Relaxed structures from a DFT study of these cases:
- the reaction Ni(dmae)* + Cl* → Ni vacancy + NiCl(dmae)(g) (dmae = 2-dimethylaminoethoxide) at a top Ni atom (originally bonded to 5 Cl) on NiCl2(10-14)
- the reaction Ni* + 2 Cl* + Hdmae(g) → Ni vacancy + NiCl(dmae)(g) + HCl(g) (dmae = 2-dimethylaminoethoxide) at a top Ni atom (originally bonded to 5 Cl) on NiCl2(10-14)
- the reaction Ni* + Cl* + Hdmae(g) → Ni(dmae)* + HCl(g) (dmae = 2-dimethylaminoethoxide) at a top Ni atom (originally bonded to 5 Cl) on NiCl2(10-14)
- the reaction Ni* + 2 Cl* → Ni vacancy + NiCl2(g) at a top Ni atom (originally bonded to 5 Cl) on NiCl2(10-14)
- a top Ni atom (originally bonded to 5 Cl) carrying 1 dmae (the surface has 1 Cl fewer; dmae = 2-dimethylaminoethoxide) on NiCl2(10-14)
- the etch reaction NiCl2(s) + Hdmae(g) → NiCl(dmae)(g) + HCl(g) (dmae = 2-dimethylaminoethoxide) of bulk NiCl2 (R-3m)

They can include metastable forms and reference structures, such as a clean host or a free molecule. Learned potentials proposed many of the starting structures, and made any amorphous part.

A slab (C4Cl47H10NNi24O, net moment 48 μB), relaxed in r2SCAN+rVV10 with the first 18 atoms held:
87
Lattice="12.4831 0 0 -4.6805 11.5724 0 0 0 27.5" pbc="T T F"
Cl 9.55 1.821 6
Cl 6.689 3.749 6
Cl 3.828 5.678 6
Cl 0.968 7.607 6
Cl -1.893 9.536 6
Cl 7.73 11.464 6
Cl 4.924 1.132 6.312
Cl 2.064 3.06 6.312
Cl -0.797 4.989 6.312
Cl 8.825 6.918 6.312
Cl 5.965 8.847 6.312
Cl 3.104 10.775 6.312
Ni 7.295 1.563 6.384
Ni 4.435 3.492 6.384
Ni 1.574 5.42 6.384
Ni -1.287 7.349 6.384
Ni 8.336 9.278 6.384
Ni 5.475 11.207 6.384
Cl 2.523 0.652 8.738
Ni 4.868 1.057 8.717
Cl 7.223 1.465 8.701
Ni 1.989 2.974 8.727
Cl 4.355 3.392 8.706
Cl 9.277 4.493 8.744
Ni -0.854 4.89 8.728
Cl 1.505 5.311 8.707
Ni 8.767 6.821 8.709
Cl -1.351 7.233 8.704
Ni 5.907 8.759 8.715
Cl 8.269 9.163 8.694
Ni 3.047 10.698 8.72
Cl 5.403 11.099 8.699
Cl -0.354 2.575 8.767
Cl 6.406 6.427 8.759
Cl 3.55 8.364 8.774
Cl 0.696 10.295 8.766
Cl 0.13 0.113 11.056
Ni 2.464 0.58 11.118
Cl 4.813 0.999 11.111
Cl 1.927 2.893 11.134
Ni 9.237 4.417 11.123
Cl -0.887 4.809 11.131
Ni 6.388 6.378 11.147
Cl 8.729 6.773 11.081
Cl 5.874 8.705 11.102
Cl 3.003 10.652 11.111
Cl 9.691 2.092 11.227
Ni -0.442 2.448 11.192
Cl 6.862 4.035 11.21
Cl 4.022 5.979 11.229
Cl 1.172 7.905 11.227
Ni 3.529 8.327 11.161
Cl -1.688 9.814 11.184
Ni 0.662 10.25 11.151
O -0.574 2.085 13.2
Ni -0.021 0.079 13.34
Cl 2.369 0.536 13.534
Ni 6.89 3.986 13.533
Cl 9.248 4.467 13.465
Ni 4.026 5.938 13.546
Ni 1.137 7.884 13.544
Ni -1.776 9.757 13.499
Cl 6.378 6.347 13.57
Cl 3.511 8.305 13.575
Cl 0.6 10.218 13.574
Ni 9.878 2.041 13.701
Cl 5.568 11.291 13.703
Cl 8.464 9.484 13.879
Cl 4.616 3.75 13.973
Cl 1.782 5.728 14.044
Cl -1.116 7.586 13.958
Cl 7.543 1.889 14.15
H 1.104 2.91 14.121
H -0.337 3.931 14.093
C 0.015 2.902 14.212
C -0.401 2.324 15.548
H -0.08 1.276 15.602
N 10.602 2.356 15.695
H 10.628 4.476 15.705
H 10.43 0.323 16.232
H 9.122 3.736 16.271
C 10.208 3.654 16.279
H 0.079 2.853 16.381
C 10.147 1.298 16.619
H 9.062 1.344 16.693
H 10.569 3.717 17.312
H 10.587 1.449 17.612

A slab (C4Cl47H10NNi24O, net moment 48 μB), relaxed in r2SCAN+rVV10 with the first 18 atoms held:
87
Lattice="12.4831 0 0 -4.6805 11.5724 0 0 0 27.5" pbc="T T F"
Cl 9.55 1.821 6
Cl 6.689 3.749 6
Cl 3.828 5.678 6
Cl 0.968 7.607 6
Cl -1.893 9.536 6
Cl 7.73 11.464 6
Cl 4.924 1.132 6.312
Cl 2.064 3.06 6.312
Cl -0.797 4.989 6.312
Cl 8.825 6.918 6.312
Cl 5.965 8.847 6.312
Cl 3.104 10.775 6.312
Ni 7.295 1.563 6.384
Ni 4.435 3.492 6.384
Ni 1.574 5.42 6.384
Ni -1.287 7.349 6.384
Ni 8.336 9.278 6.384
Ni 5.475 11.207 6.384
Cl 2.507 0.641 8.75
Ni 4.858 1.042 8.71
Cl 7.216 1.46 8.693
Ni 1.991 2.97 8.729
Cl 4.348 3.389 8.704
Cl 9.276 4.51 8.737
Ni -0.85 4.887 8.722
Cl 1.501 5.315 8.707
Ni 8.775 6.839 8.716
Cl -1.349 7.237 8.704
Ni 5.915 8.768 8.723
Cl 8.272 9.178 8.699
Ni 3.048 10.692 8.717
Cl 5.406 11.103 8.698
Cl -0.341 2.564 8.761
Cl 6.419 6.438 8.772
Cl 3.564 8.36 8.785
Cl 0.699 10.277 8.766
Ni 2.459 0.574 11.127
Cl 4.829 0.995 11.081
Cl 9.679 2.086 11.065
Cl 1.924 2.907 11.137
Ni 9.231 4.43 11.11
Cl -0.906 4.802 11.121
Cl 8.747 6.772 11.106
Cl 5.898 8.72 11.111
Cl 3.013 10.656 11.101
Cl 0.133 0.126 11.233
Ni -0.436 2.428 11.186
Cl 6.864 4.051 11.189
Ni 6.399 6.397 11.16
Ni 3.55 8.342 11.177
Cl -1.678 9.802 11.216
Ni 0.667 10.249 11.155
Cl 4.032 5.995 11.274
Cl 1.195 7.903 11.273
O -0.696 2.221 13.211
Ni 9.72 1.948 13.354
Cl 2.53 0.589 13.477
H 0.518 3.868 13.515
Ni 6.855 3.951 13.504
Cl 9.222 4.34 13.517
Ni -1.742 9.81 13.538
Ni 4.069 5.993 13.597
Cl 6.42 6.342 13.581
Ni 1.175 7.94 13.598
Cl 3.566 8.358 13.583
Cl 0.651 10.249 13.577
Ni 0.014 0.313 13.692
Cl 5.545 11.335 13.71
Cl 7.452 1.768 13.888
Cl 4.605 3.775 13.994
Cl -1.08 7.632 14.002
C -0.142 3.218 14.084
Cl 8.537 9.64 14.113
Cl 1.862 5.833 14.238
H -0.948 3.846 14.472
H 1.697 2.459 14.94
C 0.655 2.587 15.228
N 0.123 1.25 15.591
H 10.621 1.99 15.659
H 2.02 0.464 16.056
H 0.632 3.249 16.103
C 11.308 1.402 16.27
H 10.861 0.425 16.44
C 1.043 0.575 16.522
H -4.031 11.161 16.758
H 11.446 1.926 17.223
H 1.149 1.16 17.443

A slab (C4Cl47H10NNi24O, net moment 48 μB), relaxed in r2SCAN+rVV10 with the first 18 atoms held:
87
Lattice="12.4831 0 0 -4.6805 11.5724 0 0 0 27.5" pbc="T T F"
Cl 9.55 1.821 6
Cl 6.689 3.749 6
Cl 3.828 5.678 6
Cl 0.968 7.607 6
Cl -1.893 9.536 6
Cl 7.73 11.464 6
Cl 4.924 1.132 6.312
Cl 2.064 3.06 6.312
Cl -0.797 4.989 6.312
Cl 8.825 6.918 6.312
Cl 5.965 8.847 6.312
Cl 3.104 10.775 6.312
Ni 7.295 1.563 6.384
Ni 4.435 3.492 6.384
Ni 1.574 5.42 6.384
Ni -1.287 7.349 6.384
Ni 8.336 9.278 6.384
Ni 5.475 11.207 6.384
Cl 2.503 0.644 8.746
Ni 4.857 1.043 8.708
Cl 7.218 1.457 8.693
Ni 1.991 2.972 8.727
Cl 4.354 3.387 8.703
Cl 9.273 4.511 8.74
Ni -0.852 4.887 8.726
Cl 1.502 5.315 8.706
Ni 8.772 6.837 8.717
Cl -1.35 7.235 8.705
Ni 5.912 8.762 8.72
Cl 8.27 9.172 8.701
Ni 3.046 10.689 8.715
Cl 5.405 11.097 8.699
Cl -0.345 2.567 8.765
Cl 6.417 6.431 8.763
Cl 3.559 8.356 8.773
Cl 0.694 10.281 8.76
Ni 2.45 0.579 11.121
Cl 4.827 0.994 11.079
Cl 9.674 2.092 11.06
Cl 1.929 2.912 11.128
Ni 9.231 4.431 11.116
Cl -0.902 4.802 11.13
Cl 8.737 6.765 11.111
Cl 5.884 8.701 11.11
Ni 0.658 10.247 11.148
Cl 3.01 10.642 11.1
Cl 0.122 0.126 11.234
Ni -0.429 2.437 11.189
Cl 6.863 4.04 11.188
Cl 4.022 5.975 11.233
Ni 6.387 6.379 11.15
Cl 1.174 7.902 11.231
Ni 3.533 8.323 11.162
Cl -1.692 9.808 11.214
O -0.715 2.189 13.196
Ni 9.706 1.943 13.345
Cl 2.502 0.616 13.461
Ni 6.847 3.945 13.505
Cl 9.229 4.335 13.529
Ni 1.14 7.897 13.548
Ni -1.741 9.825 13.537
Ni 4.023 5.941 13.553
Cl 6.384 6.318 13.575
Cl 3.524 8.301 13.576
Cl 0.642 10.232 13.569
Ni 0.019 0.297 13.713
Cl 5.53 11.335 13.735
Cl 7.442 1.765 13.883
Cl 4.589 3.74 13.98
Cl -1.11 7.628 13.974
H 0.902 3.122 14.075
H -0.593 4.062 14.102
Cl 1.783 5.736 14.052
C -0.183 3.054 14.2
Cl 8.559 9.652 14.178
C -0.552 2.459 15.542
H 10.841 2.349 15.599
N 0.053 1.111 15.699
H 1.995 1.961 15.672
H 10.738 0.165 16.264
H 1.91 0.295 16.264
C 1.409 1.262 16.263
H -0.249 3.114 16.368
C 11.749 0.292 16.641
H 7.535 10.884 16.727
H 1.339 1.636 17.291
H 11.723 0.771 17.626

A slab (C4Cl47H10NNi24O, net moment 48 μB), relaxed in r2SCAN+rVV10 with the first 18 atoms held:
87
Lattice="12.4831 0 0 -4.6805 11.5724 0 0 0 27.5" pbc="T T F"
Cl 9.55 1.821 6
Cl 6.689 3.749 6
Cl 3.828 5.678 6
Cl 0.968 7.607 6
Cl -1.893 9.536 6
Cl 7.73 11.464 6
Cl 4.924 1.132 6.312
Cl 2.064 3.06 6.312
Cl -0.797 4.989 6.312
Cl 8.825 6.918 6.312
Cl 5.965 8.847 6.312
Cl 3.104 10.775 6.312
Ni 7.295 1.563 6.384
Ni 4.435 3.492 6.384
Ni 1.574 5.42 6.384
Ni -1.287 7.349 6.384
Ni 8.336 9.278 6.384
Ni 5.475 11.207 6.384
Ni 4.858 1.042 8.709
Cl 7.217 1.458 8.693
Ni 1.991 2.971 8.729
Cl 4.352 3.387 8.704
Cl 9.275 4.511 8.734
Ni -0.851 4.887 8.722
Cl 1.5 5.315 8.707
Ni 8.773 6.838 8.715
Cl -1.35 7.237 8.705
Ni 5.914 8.766 8.72
Cl 8.273 9.175 8.7
Ni 3.048 10.691 8.716
Cl 5.407 11.101 8.698
Cl 2.506 0.643 8.751
Cl -0.343 2.564 8.763
Cl 6.416 6.434 8.769
Cl 3.56 8.358 8.782
Cl 0.696 10.279 8.766
Ni 2.461 0.576 11.13
Cl 4.83 0.995 11.08
Cl 9.677 2.088 11.063
Cl 1.924 2.909 11.137
Ni 9.228 4.43 11.109
Cl -0.908 4.803 11.121
Cl 8.744 6.769 11.105
Cl 5.894 8.712 11.106
Cl 3.012 10.654 11.099
Cl 0.134 0.131 11.241
Ni -0.438 2.432 11.189
Cl 6.861 4.047 11.184
Ni 6.395 6.39 11.156
Ni 3.545 8.337 11.174
Cl -1.68 9.804 11.217
Ni 0.666 10.247 11.156
Cl 4.027 5.989 11.269
Cl 1.19 7.901 11.272
O -0.699 2.226 13.215
Ni 9.72 1.945 13.35
Cl 2.538 0.594 13.479
H 0.475 3.902 13.531
Ni 6.853 3.949 13.502
Cl 9.215 4.339 13.516
Ni -1.738 9.815 13.539
Ni 4.068 5.992 13.591
Cl 6.417 6.34 13.578
Ni 1.176 7.944 13.598
Cl 3.565 8.358 13.578
Cl 0.652 10.252 13.577
Ni 0.02 0.323 13.702
Cl 5.55 11.335 13.723
Cl 7.45 1.765 13.88
Cl 4.603 3.772 13.99
Cl -1.078 7.635 14.002
C -0.163 3.226 14.097
Cl 8.543 9.651 14.126
Cl 1.862 5.835 14.234
H -0.981 3.827 14.501
H 1.696 2.478 14.914
C 0.66 2.601 15.223
N 0.139 1.263 15.596
H 10.624 1.968 15.664
H 2.049 0.509 16.059
H 0.651 3.265 16.097
C 11.327 1.407 16.282
H 10.9 0.427 16.476
C 1.071 0.601 16.525
H -3.986 11.18 16.759
H 11.462 1.954 17.223
H 1.167 1.185 17.447

A slab (C4Cl47H10NNi24O, net moment 46 μB), relaxed in r2SCAN+rVV10 with the first 18 atoms held:
87
Lattice="12.4831 0 0 -4.6805 11.5724 0 0 0 27.5" pbc="T T F"
Cl 9.55 1.821 6
Cl 6.689 3.749 6
Cl 3.828 5.678 6
Cl 0.968 7.607 6
Cl -1.893 9.536 6
Cl 7.73 11.464 6
Cl 4.924 1.132 6.312
Cl 2.064 3.06 6.312
Cl -0.797 4.989 6.312
Cl 8.825 6.918 6.312
Cl 5.965 8.847 6.312
Cl 3.104 10.775 6.312
Ni 7.295 1.563 6.384
Ni 4.435 3.492 6.384
Ni 1.574 5.42 6.384
Ni -1.287 7.349 6.384
Ni 8.336 9.278 6.384
Ni 5.475 11.207 6.384
Ni 4.858 1.041 8.727
Cl 7.218 1.45 8.703
Cl -0.328 2.575 8.739
Ni 2.008 2.975 8.725
Cl 4.367 3.381 8.703
Cl 9.273 4.505 8.727
Ni -0.856 4.901 8.706
Cl 1.506 5.317 8.7
Ni 8.764 6.827 8.715
Cl -1.363 7.247 8.697
Ni 5.903 8.754 8.721
Cl 8.257 9.169 8.706
Ni 3.047 10.687 8.725
Cl 5.402 11.09 8.704
Cl 2.507 0.649 8.777
Cl 6.411 6.423 8.757
Cl 3.551 8.353 8.762
Cl 0.698 10.286 8.76
Cl 4.812 0.968 11.127
Cl 9.754 2.106 11.091
Ni -0.396 2.524 11.129
Cl 1.972 2.919 11.123
Ni 9.243 4.404 11.112
Cl -0.902 4.861 11.079
Ni 6.376 6.346 11.144
Cl 8.716 6.739 11.107
Ni 3.51 8.284 11.146
Cl 5.854 8.674 11.119
Cl -1.71 9.82 11.143
Ni 0.645 10.22 11.148
Cl 2.998 10.61 11.127
Ni 2.441 0.587 11.184
Cl 6.873 3.998 11.175
Cl 4.015 5.936 11.184
Cl 1.15 7.873 11.177
Cl 0.099 0.22 11.273
Ni -1.847 9.684 13.437
Ni 9.793 2.031 13.546
Cl -0.452 2.595 13.523
Ni 6.848 3.868 13.485
Cl 9.196 4.31 13.541
Ni 3.96 5.814 13.493
Ni 1.063 7.761 13.484
Cl 2.422 0.456 13.62
Cl 6.326 6.238 13.571
Cl 3.455 8.188 13.575
Cl 8.352 9.426 13.627
Cl 0.566 10.104 13.57
Ni -0.029 0.187 13.734
O 10.425 0.22 13.756
Cl 7.564 1.693 13.935
Cl 4.591 3.619 13.896
Cl 1.701 5.579 13.906
Cl -1.209 7.504 13.856
H 5.666 10.146 14.964
C 5.395 11.21 14.996
H 4.314 11.27 15.165
N 12.29 0.259 15.874
H 0.147 2.339 16.026
C 10.823 0.358 16.104
H 10.549 1.418 16.075
H 7.577 9.739 16.187
H 1.574 1.324 16.272
H -3.311 10.482 16.287
C 0.506 1.413 16.468
C 8.12 10.614 16.532
H 5.889 11.548 17.101
H 0.34 1.439 17.551
H 8.011 10.713 17.619

A slab (C4Cl47H10NNi24O, net moment 48 μB), relaxed in r2SCAN+rVV10 with the first 18 atoms held:
87
Lattice="12.4831 0 0 -4.6805 11.5724 0 0 0 27.5" pbc="T T F"
Cl 9.55 1.821 6
Cl 6.689 3.749 6
Cl 3.828 5.678 6
Cl 0.968 7.607 6
Cl -1.893 9.536 6
Cl 7.73 11.464 6
Cl 4.924 1.132 6.312
Cl 2.064 3.06 6.312
Cl -0.797 4.989 6.312
Cl 8.825 6.918 6.312
Cl 5.965 8.847 6.312
Cl 3.104 10.775 6.312
Ni 7.295 1.563 6.384
Ni 4.435 3.492 6.384
Ni 1.574 5.42 6.384
Ni -1.287 7.349 6.384
Ni 8.336 9.278 6.384
Ni 5.475 11.207 6.384
Ni 4.86 1.042 8.726
Cl 7.22 1.451 8.703
Cl -0.332 2.573 8.748
Ni 2.011 2.975 8.724
Cl 4.367 3.386 8.701
Cl 9.276 4.496 8.744
Ni -0.855 4.9 8.711
Cl 1.503 5.318 8.7
Ni 8.763 6.827 8.717
Cl -1.366 7.243 8.698
Ni 5.905 8.755 8.721
Cl 8.255 9.169 8.705
Ni 3.049 10.686 8.721
Cl 5.403 11.095 8.704
Cl 2.515 0.649 8.775
Cl 6.414 6.422 8.757
Cl 3.556 8.353 8.756
Cl 0.702 10.284 8.756
Cl 4.821 0.969 11.122
Cl 9.746 2.089 11.14
Ni -0.374 2.52 11.134
Cl 1.986 2.923 11.116
Ni 9.234 4.423 11.131
Cl -0.904 4.85 11.089
Ni 6.371 6.353 11.145
Cl 8.716 6.749 11.106
Ni 3.509 8.285 11.144
Cl 5.852 8.679 11.117
Cl -1.703 9.818 11.132
Ni 0.648 10.218 11.143
Cl 3.003 10.61 11.12
Cl 0.113 0.218 11.249
Ni 2.451 0.586 11.182
Cl 6.869 4.007 11.171
Cl 4.008 5.942 11.178
Cl 1.151 7.871 11.168
Ni 9.756 1.957 13.447
Ni -1.842 9.679 13.425
Cl -0.423 2.566 13.515
Ni 6.832 3.88 13.484
Cl 9.165 4.345 13.541
Ni 3.951 5.823 13.488
Ni 1.064 7.767 13.482
Cl 2.428 0.448 13.61
Cl 6.31 6.255 13.565
Cl 3.448 8.196 13.57
Cl 8.363 9.408 13.605
Cl 0.574 10.104 13.56
O 10.438 0.125 13.704
Ni -0.033 0.16 13.718
Cl 7.49 1.687 13.9
Cl 4.573 3.632 13.896
Cl 1.693 5.585 13.9
Cl -1.2 7.501 13.852
H 5.667 10.059 14.933
C 5.388 11.121 14.938
H 4.303 11.176 15.086
N 12.255 0.215 15.856
H 10.494 1.347 16.018
H 0.074 2.298 16.036
C 10.782 0.29 16.057
H 7.567 9.693 16.154
H 1.515 1.306 16.29
H -3.335 10.459 16.289
C 0.443 1.374 16.472
C 8.089 10.573 16.516
H 5.836 11.484 17.052
H 0.262 1.385 17.554
H 7.96 10.662 17.601

A slab (C4Cl47H10NNi24O, net moment 48 μB), relaxed in r2SCAN+rVV10 with the first 18 atoms held:
87
Lattice="12.4831 0 0 -4.6805 11.5724 0 0 0 27.5" pbc="T T F"
Cl 9.55 1.821 6
Cl 6.689 3.749 6
Cl 3.828 5.678 6
Cl 0.968 7.607 6
Cl -1.893 9.536 6
Cl 7.73 11.464 6
Cl 4.924 1.132 6.312
Cl 2.064 3.06 6.312
Cl -0.797 4.989 6.312
Cl 8.825 6.918 6.312
Cl 5.965 8.847 6.312
Cl 3.104 10.775 6.312
Ni 7.295 1.563 6.384
Ni 4.435 3.492 6.384
Ni 1.574 5.42 6.384
Ni -1.287 7.349 6.384
Ni 8.336 9.278 6.384
Ni 5.475 11.207 6.384
Cl 2.506 0.643 8.747
Ni 4.855 1.042 8.708
Cl 7.215 1.455 8.693
Ni 1.992 2.971 8.728
Cl 4.352 3.388 8.704
Cl 9.277 4.511 8.736
Ni -0.85 4.887 8.726
Cl 1.501 5.315 8.707
Ni 8.773 6.836 8.717
Cl -1.352 7.236 8.705
Ni 5.912 8.762 8.721
Cl 8.269 9.171 8.702
Ni 3.044 10.688 8.715
Cl 5.402 11.097 8.699
Cl -0.34 2.566 8.766
Cl 6.42 6.431 8.766
Cl 3.559 8.356 8.771
Cl 0.694 10.279 8.753
Ni 2.449 0.576 11.124
Cl 4.826 0.988 11.081
Cl 9.679 2.092 11.051
Cl 1.929 2.906 11.133
Ni 9.235 4.428 11.113
Cl -0.902 4.801 11.132
Ni 6.39 6.38 11.149
Cl 8.74 6.762 11.112
Cl 5.88 8.702 11.112
Ni 0.655 10.242 11.144
Cl 3.001 10.638 11.101
Cl 0.122 0.121 11.226
Ni -0.425 2.435 11.191
Cl 6.87 4.036 11.181
Cl 4.025 5.972 11.222
Cl 1.171 7.9 11.223
Ni 3.532 8.319 11.158
Cl -1.692 9.806 11.207
O -0.719 2.171 13.2
Ni 9.7 1.932 13.334
Cl 2.487 0.6 13.469
Ni 6.845 3.938 13.496
Cl 9.229 4.323 13.53
Ni 4.015 5.928 13.537
Ni 1.131 7.882 13.541
Ni -1.752 9.808 13.53
Cl 6.381 6.31 13.57
Cl 3.514 8.288 13.573
Cl 0.63 10.217 13.569
Ni -0.003 0.267 13.692
Cl 5.505 11.313 13.679
Cl 7.436 1.756 13.87
Cl 4.587 3.727 13.95
Cl 1.77 5.718 14.03
Cl -1.12 7.612 13.96
H 0.901 3.068 14.112
H -0.582 4.027 14.139
Cl 8.541 9.618 14.139
C -0.186 3.012 14.224
H 10.813 2.311 15.598
C -0.577 2.4 15.552
N -0.002 1.036 15.691
H 1.956 1.85 15.734
H 10.652 0.119 16.202
H 1.826 0.167 16.266
C 1.345 1.143 16.288
H -0.269 3.034 16.393
C 11.658 0.214 16.599
H 7.421 10.794 16.67
H 1.257 1.481 17.328
H 11.626 0.669 17.596

A molecule (C4ClH10NNiO, net moment 2 μB), relaxed in r2SCAN+rVV10:
18
C4ClH10NNiO
Ni 0.154 1.862 0.626
Cl 1.615 2.366 2.052
O -1.291 1.931 -0.419
C -1.652 0.715 -1.008
C -0.429 -0.187 -1.122
N 0.338 -0.113 0.144
C -0.307 -0.882 1.217
C 1.724 -0.56 -0.034
H -2.443 0.227 -0.417
H -2.068 0.882 -2.009
H -0.684 -1.228 -1.363
H 0.223 0.202 -1.907
H -1.329 -0.536 1.358
H 0.246 -0.731 2.142
H -0.321 -1.951 0.97
H 2.26 -0.435 0.906
H 2.207 0.052 -0.794
H 1.757 -1.612 -0.341

A molecule (C4ClH10NNiO), relaxed in r2SCAN+rVV10:
18
C4ClH10NNiO
Ni -1.033 -1.511 0.275
Cl -2.453 -2.051 -1.171
O 0.005 -1.546 1.712
C 1.018 -0.585 1.701
C 0.456 0.616 0.976
N -0.236 0.081 -0.25
C -1.207 1.071 -0.76
C 0.742 -0.242 -1.315
H 1.299 -0.311 2.726
H 1.932 -0.951 1.205
H 1.188 1.376 0.679
H -0.319 1.077 1.588
H -0.682 2.009 -0.974
H -1.972 1.242 -0.007
H -1.672 0.683 -1.661
H 0.209 -0.681 -2.155
H 1.251 0.677 -1.629
H 1.473 -0.953 -0.939
